Relaxed structures from a DFT study of an interstitial O2 molecule in amorphous In-Ga-Zn oxide (In:Ga:Zn = 1:1:2)

They can include metastable forms and reference structures, such as a clean host or a free molecule. Learned potentials proposed many of the starting structures, and made any amorphous part.

A periodic cell (Ga18In18O92Zn36, charge -2), relaxed in r2SCAN:
164
Lattice="12.9094 0 0 0 12.9094 0 0 0 12.9094" pbc="T T T"
Ga 9.492 0.154 0.049
O 7.433 8.884 0.005
O 6.016 5.962 0.141
Ga 9.229 8.431 0.215
O 6.475 1.425 0.34
Ga 7.669 2.815 0.287
O 4.073 3.774 0.267
O 2.79 10.453 0.32
Zn 3.924 11.955 0.436
O 0.386 4.772 0.514
O 2.664 7.256 0.485
In 11.088 5.612 0.579
Ga 3.609 8.852 0.601
O 0.826 0.313 0.674
O 9.258 6.673 0.685
O 5.852 11.693 0.766
Ga 12.064 8.953 0.907
O 3.646 0.875 1.133
Zn 7.593 5.873 1.148
Zn 12.347 11.975 1.123
Zn 6.4 9.886 1.305
In 0.951 6.723 1.515
O 10.319 9.241 1.472
O 9.018 12.252 1.585
O 10.833 3.832 1.7
O 7.656 3.905 1.816
Ga 1.984 0.894 1.927
Zn 5.305 1.508 1.942
In 3.193 4.119 2.044
O 4.822 8.916 1.957
O 0.525 8.72 2.081
Zn 7.186 12.374 2.14
O 1.604 2.629 2.539
In 12.827 3.968 2.488
O 12.039 6.223 2.476
Zn 9.369 4.148 2.923
O 1.747 5.353 2.941
O 7.405 10.485 2.902
In 9.556 10.58 2.935
O 11.902 11.16 2.9
O 7.038 6.425 2.984
O 4.653 2.955 3.053
Zn 6.176 4.5 3.115
O 4.49 5.528 3.09
O 6.558 0.862 3.289
In 5.174 7.44 3.341
O 1.995 12.896 3.511
Zn 0.103 9.59 3.716
Zn 8.542 7.158 3.849
O 12.076 1.269 3.89
O 9.139 2.581 4.14
O 9.627 5.625 4.205
O 9.456 8.785 4.264
Ga 11.608 12.428 4.254
Zn 1.093 1.408 4.437
O 9.809 12.064 4.412
Ga 7.52 1.875 4.475
O 12.32 4.218 4.531
Zn 2.962 5.625 4.46
In 11.632 6.278 4.529
Zn 6.471 10.225 4.566
Zn 2.941 11.643 4.617
O 1.588 10.185 4.759
Ga 4.519 2.848 4.908
O 6.062 8.391 4.938
O 4.899 11.357 4.883
In 11.027 2.709 4.983
O 6.398 3.417 5.009
O 3.464 7.36 5.008
O 12.813 8.019 5.175
O 3.325 4.091 5.509
Zn 1.871 8.363 5.512
O 4.253 1.232 5.594
Ga 5.542 12.895 5.671
O 7.284 0.67 5.879
O 12.341 12.132 5.903
Ga 9.031 9.017 6.038
Zn 8.78 12.289 5.984
O 7.857 10.487 6.088
O 1.219 1.96 6.181
Zn 0.826 10.923 6.426
O 11.113 6.27 6.61
In 4.845 8.006 6.564
O 8.274 7.435 6.688
O 2.569 11.925 6.679
Zn 2.026 3.557 6.755
Zn 6.904 4.005 6.767
O 10.915 2.185 6.946
O 8.81 4.186 6.948
Ga 9.38 5.979 7.025
O 3.08 9.224 6.954
O 10.49 9.29 7.136
Zn 11.562 0.361 7.256
Zn 1.866 0.671 7.412
In 12.099 7.955 7.431
Ga 3.938 10.889 7.442
O 5.421 12.166 7.461
O 9.741 12.602 7.629
O 5.827 6.475 7.702
O 1.118 7.197 7.789
Zn 6.919 10.813 7.795
O 5.45 9.586 7.88
O 5.022 2.684 7.988
Ga 9.843 3.125 8.082
O 0.326 10.085 8.146
Zn 10.234 10.702 8.326
O 6.127 3.582 8.445
O 0.129 0.612 8.515
O 1.226 3.575 8.529
O 3.285 4.901 8.465
Zn 5.233 0.827 8.574
Zn 7.475 7.265 8.6
Zn 1.406 5.566 8.783
In 1.969 8.89 8.771
O 3.207 0.88 8.938
O 9.048 6.099 8.898
Ga 4.6 6.005 8.965
Zn 12.699 2.481 9.114
O 11.091 4.021 9.107
O 8.345 10.832 9.054
O 3.705 7.697 9.322
O 3.366 10.776 9.313
Zn 12.889 11.728 9.336
In 8.796 0.027 9.52
In 3.2 3.035 9.516
O 11.731 7.137 9.501
O 9.2 2.149 9.556
O 6.735 0.787 9.834
Ga 10.61 5.737 9.804
O 11.026 11.579 9.821
In 4.969 9.358 9.986
Zn 6.736 2.716 10.184
O 6.865 8.185 10.176
Ga 2.991 12.415 10.188
O 4.827 2.943 10.844
O 1.326 5.733 10.784
O 4.719 5.772 10.789
O 1.492 8.666 10.845
O 6.081 10.882 10.798
O 1.274 12.096 10.83
In 7.934 9.983 10.949
Zn 12.901 7.354 10.998
O 12.372 2.425 11.086
In 10.389 2.968 11.191
O 2.062 2.434 11.318
In 2.983 6.977 11.316
O 4.114 0.014 11.547
O 10.527 5.019 11.524
O 9.796 9.332 11.598
Zn 11.003 10.9 11.605
O 8.456 12.296 11.561
O 7.178 3.82 11.723
Zn 0.589 0.964 11.783
Zn 0.916 3.968 11.761
In 6.285 12.729 11.773
Zn 6.24 7.457 11.938
O 4.498 8.488 11.892
Zn 1.38 10.361 11.911
Ga 5.368 4.499 12.017
Zn 3.751 1.981 12.283
O 11.199 12.639 12.575
O 9.263 2.004 12.677
O 12.54 10.354 12.745
O 12.208 7.38 12.816

A periodic cell (Ga18In18O92Zn36, charge -2), relaxed in HSE06:
164
Lattice="12.9094 0 0 0 12.9094 0 0 0 12.9094" pbc="T T T"
O 7.434 8.885 0.009
Ga 9.485 0.159 0.052
O 6.03 5.97 0.132
Ga 9.225 8.432 0.213
O 6.467 1.435 0.306
Ga 7.664 2.82 0.267
O 4.072 3.792 0.271
O 2.793 10.463 0.333
Zn 3.931 11.968 0.428
O 0.392 4.79 0.514
O 2.643 7.283 0.481
In 11.095 5.614 0.578
Ga 3.602 8.862 0.611
O 0.814 0.331 0.69
O 9.27 6.673 0.668
O 5.857 11.694 0.756
Ga 12.053 8.951 0.912
O 3.637 0.887 1.124
Zn 7.601 5.879 1.142
Zn 12.339 11.981 1.126
Zn 6.392 9.883 1.308
In 0.95 6.724 1.516
O 10.309 9.238 1.474
O 9.023 12.245 1.582
O 10.861 3.835 1.686
O 7.663 3.907 1.797
Ga 1.984 0.908 1.929
Zn 5.304 1.522 1.916
In 3.2 4.124 2.044
O 4.82 8.898 1.96
O 0.509 8.705 2.082
Zn 7.191 12.361 2.129
O 1.605 2.644 2.521
In 12.841 3.983 2.478
O 12.053 6.211 2.479
Zn 9.385 4.127 2.899
O 1.765 5.359 2.926
O 7.406 10.481 2.9
In 9.548 10.573 2.933
O 11.897 11.149 2.906
O 4.661 2.971 3.037
O 7.041 6.431 2.981
Zn 6.183 4.507 3.101
O 4.497 5.54 3.087
O 6.579 0.881 3.233
In 5.184 7.438 3.346
O 2.01 12.898 3.501
Zn 0.106 9.578 3.718
Zn 8.56 7.141 3.848
O 12.065 1.242 3.897
O 9.146 2.579 4.139
O 9.649 5.616 4.171
O 9.439 8.789 4.269
Ga 11.596 12.405 4.259
Zn 1.076 1.375 4.44
Ga 7.527 1.857 4.44
O 9.803 12.043 4.41
O 12.313 4.201 4.514
Zn 2.979 5.626 4.454
In 11.636 6.255 4.527
Zn 6.479 10.217 4.571
Zn 2.943 11.631 4.614
O 1.584 10.174 4.766
Ga 4.529 2.849 4.886
O 6.037 8.392 4.944
O 4.911 11.364 4.862
In 11.031 2.693 4.965
O 6.412 3.393 4.987
O 3.461 7.356 5.029
O 12.807 7.989 5.18
O 3.335 4.084 5.496
Zn 1.866 8.357 5.524
O 4.271 1.234 5.558
Ga 5.535 12.888 5.673
O 7.282 0.651 5.836
O 12.329 12.121 5.905
Ga 9.038 9.002 6.046
Zn 8.779 12.274 5.988
O 7.862 10.469 6.103
O 1.236 1.943 6.175
Zn 0.828 10.927 6.429
O 11.103 6.26 6.603
In 4.831 8.022 6.568
Zn 2.027 3.543 6.731
Zn 6.954 3.914 6.744
O 8.283 7.423 6.697
O 2.577 11.924 6.678
O 10.909 2.176 6.918
O 8.83 4.179 6.977
O 3.073 9.225 6.973
Ga 9.382 5.975 7.058
O 10.492 9.269 7.153
Zn 11.555 0.357 7.257
Zn 1.864 0.664 7.424
In 12.087 7.927 7.43
Ga 3.928 10.89 7.463
O 5.416 12.166 7.455
O 9.731 12.594 7.639
O 5.792 6.532 7.738
O 1.101 7.208 7.806
Zn 6.912 10.802 7.799
O 5.43 9.596 7.892
O 5.02 2.674 8.001
Ga 9.879 3.111 8.085
O 0.341 10.101 8.152
Zn 10.219 10.691 8.339
O 6.133 3.526 8.405
O 0.124 0.611 8.515
O 1.251 3.572 8.518
O 3.292 4.914 8.481
Zn 5.23 0.816 8.583
Zn 7.464 7.254 8.614
Zn 1.416 5.568 8.793
In 1.951 8.897 8.777
O 3.205 0.887 8.949
O 9.046 6.099 8.918
Ga 4.571 6.048 8.988
Zn 12.731 2.479 9.13
O 11.107 4.026 9.102
O 8.334 10.84 9.068
O 3.37 10.791 9.327
Zn 12.895 11.731 9.348
O 3.678 7.727 9.351
In 8.794 0.026 9.525
In 3.203 3.045 9.509
O 11.717 7.126 9.504
O 9.268 2.118 9.556
O 6.743 0.797 9.838
Ga 10.607 5.723 9.816
O 11.037 11.559 9.822
In 4.962 9.371 9.995
Zn 6.698 2.727 10.184
O 6.855 8.204 10.18
Ga 2.993 12.426 10.198
O 4.811 2.978 10.837
O 1.33 5.753 10.787
O 4.694 5.802 10.806
O 1.475 8.681 10.845
O 6.084 10.882 10.806
O 1.284 12.107 10.842
In 7.925 9.979 10.948
Zn 12.89 7.364 10.998
O 12.377 2.429 11.092
In 10.403 2.953 11.198
O 2.065 2.453 11.309
In 2.965 7.007 11.326
O 4.128 0.025 11.54
O 10.532 4.995 11.529
O 9.776 9.342 11.604
Zn 10.995 10.904 11.612
O 8.454 12.31 11.558
O 7.161 3.827 11.715
Zn 0.604 0.978 11.797
Zn 0.927 3.989 11.762
In 6.293 12.727 11.768
Zn 6.222 7.479 11.945
O 4.485 8.51 11.898
Zn 1.374 10.369 11.93
Ga 5.359 4.524 12.019
Zn 3.753 2.001 12.277
O 11.185 12.638 12.584
O 9.261 2.009 12.674
O 12.194 7.382 12.819
O 12.531 10.353 12.758

A periodic cell (Ga18In18O90Zn36), relaxed in r2SCAN:
162
Lattice="12.9094 0 0 0 12.9094 0 0 0 12.9094" pbc="T T T"
Ga 9.541 0.167 0.074
O 7.513 8.92 0.059
O 4.308 3.615 0.235
O 6.151 6.061 0.162
Ga 9.293 8.389 0.215
Ga 7.658 2.771 0.268
O 2.858 10.424 0.28
O 6.578 1.319 0.447
Zn 3.951 11.947 0.447
O 0.389 4.79 0.459
O 2.695 7.221 0.473
In 11.148 5.555 0.606
Ga 3.651 8.814 0.6
O 9.319 6.631 0.696
O 0.84 0.207 0.752
O 5.864 11.684 0.797
Ga 12.098 8.934 0.92
O 3.641 0.845 1.156
Zn 12.374 11.884 1.238
Zn 7.671 5.885 1.277
Zn 6.411 9.89 1.347
In 0.983 6.708 1.516
O 10.354 9.202 1.485
O 9.098 12.253 1.614
O 10.937 3.759 1.772
O 7.669 3.891 1.773
Ga 1.982 0.876 1.989
Zn 5.318 1.443 1.986
In 3.293 4.079 1.997
O 4.862 8.849 1.959
O 0.545 8.69 2.106
Zn 7.249 12.397 2.156
O 1.681 2.67 2.25
In 0.038 3.952 2.499
O 12.115 6.115 2.536
Zn 9.382 4.055 2.879
O 1.832 5.324 2.876
O 7.408 10.495 2.929
In 9.533 10.481 2.952
O 11.869 11.062 2.954
O 4.632 2.877 3.105
O 4.545 5.486 3.085
O 7.081 6.351 3.1
Zn 6.228 4.458 3.261
O 6.536 0.803 3.384
In 5.207 7.412 3.395
O 2.089 12.796 3.523
O 12.002 1.181 3.817
Zn 0.104 9.486 3.778
Zn 8.602 7.047 3.973
O 9.129 2.536 4.135
O 9.704 5.487 4.216
Ga 11.469 12.362 4.234
O 9.446 8.722 4.31
Ga 7.496 1.873 4.533
Zn 2.998 5.602 4.454
O 9.73 11.947 4.467
In 11.671 6.197 4.577
Zn 6.496 10.241 4.608
Zn 2.987 11.464 4.627
Zn 0.873 0.751 4.657
O 12.574 4.131 4.717
O 1.59 10.086 4.83
In 11.046 2.685 4.906
Ga 4.39 2.839 4.945
O 4.93 11.402 4.91
O 6.048 8.414 4.978
O 6.343 3.393 5.066
O 3.483 7.312 5.079
O 12.778 7.948 5.2
O 3.033 3.971 5.403
Ga 5.56 0.008 5.729
Zn 1.858 8.26 5.662
O 12.46 12.213 5.796
O 7.313 0.694 5.967
O 4.407 1.387 5.989
Zn 1.239 3.615 6.12
Ga 9.019 9 6.08
O 7.854 10.47 6.146
Zn 8.772 12.279 6.069
O 1.085 1.762 6.157
Zn 0.854 10.911 6.459
O 11.065 6.161 6.645
In 4.868 8.004 6.623
O 8.277 7.397 6.706
O 2.607 11.924 6.688
O 10.925 2.212 6.895
Zn 6.747 3.653 6.969
O 8.656 4.11 7.042
Ga 9.308 5.89 7.048
O 3.115 9.243 7.023
Zn 11.662 0.411 7.218
O 10.502 9.281 7.155
Zn 1.989 0.702 7.407
In 12.041 7.887 7.419
Ga 3.975 10.92 7.507
O 5.454 12.201 7.53
O 9.849 12.605 7.645
O 1.135 7.296 7.692
O 5.843 6.473 7.798
O 5.466 9.6 7.941
Zn 6.931 10.837 7.859
Ga 9.837 3.098 8.052
O 1.077 3.701 8.201
O 0.335 10.164 8.186
O 3.318 4.945 8.324
Zn 10.311 10.703 8.35
O 0.187 0.651 8.533
Zn 5.373 1.02 8.466
O 5.873 2.954 8.487
Zn 1.398 5.623 8.632
Zn 7.5 7.248 8.646
In 1.96 8.942 8.802
O 3.319 1.026 8.911
O 9.049 6.046 8.933
Ga 4.585 6.013 9.016
Zn 12.732 2.525 9.066
O 11.084 3.946 9.143
O 8.401 10.821 9.071
In 2.962 3.134 9.175
Zn 0.013 11.78 9.35
O 3.703 7.68 9.376
O 3.391 10.862 9.37
O 11.757 7.088 9.474
O 9.139 2.171 9.56
In 8.873 12.886 9.555
Ga 10.624 5.705 9.811
O 6.794 0.714 9.897
O 11.048 11.623 9.87
Zn 7.121 2.659 9.982
In 4.982 9.369 10.026
O 6.902 8.2 10.206
Ga 3.012 12.529 10.197
O 1.311 5.761 10.659
O 4.564 5.498 10.795
O 1.48 8.682 10.853
O 6.112 10.852 10.879
O 1.296 12.154 10.862
Zn 12.892 7.348 10.998
In 7.991 9.988 10.973
O 12.494 2.378 11.091
O 2.383 2.807 11.124
In 10.492 2.953 11.172
In 2.951 6.957 11.309
O 4.15 0.161 11.541
O 10.556 4.993 11.539
O 6.948 3.623 11.65
O 9.853 9.293 11.597
Zn 11.036 10.866 11.62
O 8.543 12.252 11.603
Zn 0.983 4.024 11.721
In 6.338 12.708 11.808
Zn 0.119 0.687 11.929
O 4.529 8.418 11.89
Zn 1.409 10.385 11.915
Zn 6.345 7.589 12.007
Ga 5.467 4.653 12.158
Zn 3.59 1.928 12.353
O 9.28 2.018 12.617
O 11.285 12.687 12.591
O 12.229 7.362 12.832
O 12.562 10.357 12.772
